Relaxed surfaces of Al2FeMnCr2 (P4mm)

Miller indices refer to the conventional cell with roughly a = 2.9 Å, c = 9.0 Å. A slab's termination, or an adsorbate's site, needn't be the most stable one. Unless it was free, the lattice is the bulk crystal's, which may come from another functional.

A (001) slab (4 Al, 4 Cr, 2 Fe and 2 Mn atoms, net moment 13.4 μB), relaxed in r2SCAN with the first 6 atoms held:
12
Lattice="3.0839 0 0 0 3.0839 0 0 0 30.028" pbc="T T F"
Mn 1.542 1.542 11.392
Cr 0 0 12.831
Cr 1.542 1.542 14.23
Al 0 0 15.798
Fe 1.542 1.542 17.148
Al 0 0 18.507
Al 0 0 7.185
Fe 1.542 1.542 8.492
Al 0 0 9.851
Mn 1.542 1.542 20.053
Cr 0 0 21.505
Cr 1.542 1.542 22.999

A (001) slab (4 Al, 4 Cr, 2 Fe and 2 Mn atoms, net moment 13.4 μB), relaxed in r2SCAN with the first 6 atoms held:
12
Lattice="3.0839 0 0 0 3.0839 0 0 0 30.0534" pbc="T T F"
Al 0 0 11.546
Fe 1.542 1.542 12.896
Al 0 0 14.255
Mn 1.542 1.542 15.798
Cr 0 0 17.237
Cr 1.542 1.542 18.636
Mn 1.542 1.542 7.007
Cr 0 0 8.543
Cr 1.542 1.542 9.963
Al 0 0 20.19
Fe 1.542 1.542 21.553
Al 0 0 22.84
